Relaxed point defects in PbBi2Te4 (R-3m)

Each is one defect in a periodic cell, named by the atoms that it adds and removes. Nearby atoms may have rearranged, and its site needn't be the most stable one. Unless it was free, the lattice is the bulk crystal's, which may come from another functional.

One Te vacancy (Bi18Pb9Te35), relaxed in r2SCAN+rVV10:
62
Lattice="6.6674 11.5483 0 -13.3349 0 0 -8.8899 -10.2652 14.1631" pbc="T T T"
Pb -6.666 3.848 0.018
Pb -4.421 7.686 0.015
Pb -2.199 11.534 0.015
Pb -0.058 7.732 0.056
Te -11.102 1.261 1.948
Te -6.657 1.274 1.947
Te -2.209 1.275 1.933
Te -8.893 5.134 1.946
Te -4.432 5.129 1.947
Te -6.643 8.984 1.948
Te -0.004 5.062 2.016
Te -2.223 8.982 1.961
Te 2.281 9.021 2.016
Bi -2.162 -1.299 3.899
Bi 0.044 2.521 3.899
Bi -6.725 -1.271 3.992
Bi -4.411 2.547 3.985
Bi -8.874 2.551 3.985
Bi -6.646 6.409 3.985
Bi 2.233 6.409 3.983
Bi -2.262 6.46 3.992
Bi -11.449 -1.089 4.051
Te -15.539 -3.832 5.627
Te -11.157 -3.767 5.626
Te -8.983 -0.003 5.626
Te -4.409 -0.028 5.612
Te -11.118 3.825 5.627
Te -2.18 3.832 5.612
Te -6.672 -3.847 5.651
Te -6.646 3.837 5.653
Te -8.882 -2.571 8.537
Te -4.432 -2.572 8.533
Te -13.33 -2.529 8.512
Te -11.142 1.26 8.512
Te -6.66 1.263 8.512
Te -2.178 1.258 8.52
Te -8.887 5.131 8.523
Te -4.424 5.136 8.512
Te 0.011 5.124 8.533
Bi -17.792 -5.125 10.227
Bi -13.337 -5.121 10.17
Bi -8.884 -5.143 10.198
Bi -15.546 -1.283 10.214
Bi -11.114 -1.282 10.204
Bi -6.655 -1.283 10.198
Bi -13.329 2.556 10.214
Bi -8.901 2.562 10.17
Bi -4.431 2.558 10.174
Te -17.757 -7.716 12.228
Te -13.328 -7.703 12.197
Te -8.89 -7.703 12.223
Te -15.531 -3.86 12.228
Te -11.091 -3.852 12.244
Te -6.647 -3.861 12.249
Te -13.321 -0.008 12.228
Te -8.877 -0.017 12.244
Te -4.441 0.002 12.223
Pb -13.333 -10.25 14.146
Pb -19.986 -6.409 14.145
Pb -11.125 -6.425 14.146
Pb -17.778 -2.584 14.145
Pb -15.548 1.278 14.147
